Relaxed surfaces of SrCdAl3 (I4mm)

Miller indices refer to the conventional cell with roughly a = 4.5 Å, c = 11.7 Å. A slab's termination, or an adsorbate's site, needn't be the most stable one. Unless it was free, the lattice is the bulk crystal's, which may come from another functional.

A (112) slab (18 Al, 6 Cd and 6 Sr atoms), relaxed in r2SCAN with the first 10 atoms held:
30
Lattice="6.1824 0 0 0 6.7216 0 0 0 30.3663" pbc="T T F"
Cd 0 1.286 13.19
Sr 3.091 2.507 13.822
Al 1.546 5.786 13.78
Al 4.637 5.786 13.78
Al 0 3.684 14.432
Cd 3.091 6.586 15.935
Al 1.546 4.364 16.525
Al 4.637 4.364 16.525
Sr 0 1.085 16.567
Al 3.091 2.262 17.177
Cd 0 3.846 7.847
Sr 3.091 5.282 8.24
Al 1.725 1.773 8.284
Al 4.458 1.773 8.284
Al 0 6.491 8.656
Cd 3.091 2.733 10.528
Al 1.446 0.507 10.893
Al 4.736 0.507 10.893
Sr 0 3.951 11.101
Al 3.091 5.196 11.658
Cd 0 5.096 18.697
Sr 3.091 6.307 19.246
Al 1.605 2.922 19.374
Al 4.577 2.922 19.374
Al 0 0.818 19.838
Cd 3.091 3.779 21.726
Al 1.374 1.592 21.98
Al 4.808 1.592 21.98
Sr 0 5.002 22.138
Al 3.091 6.412 22.554
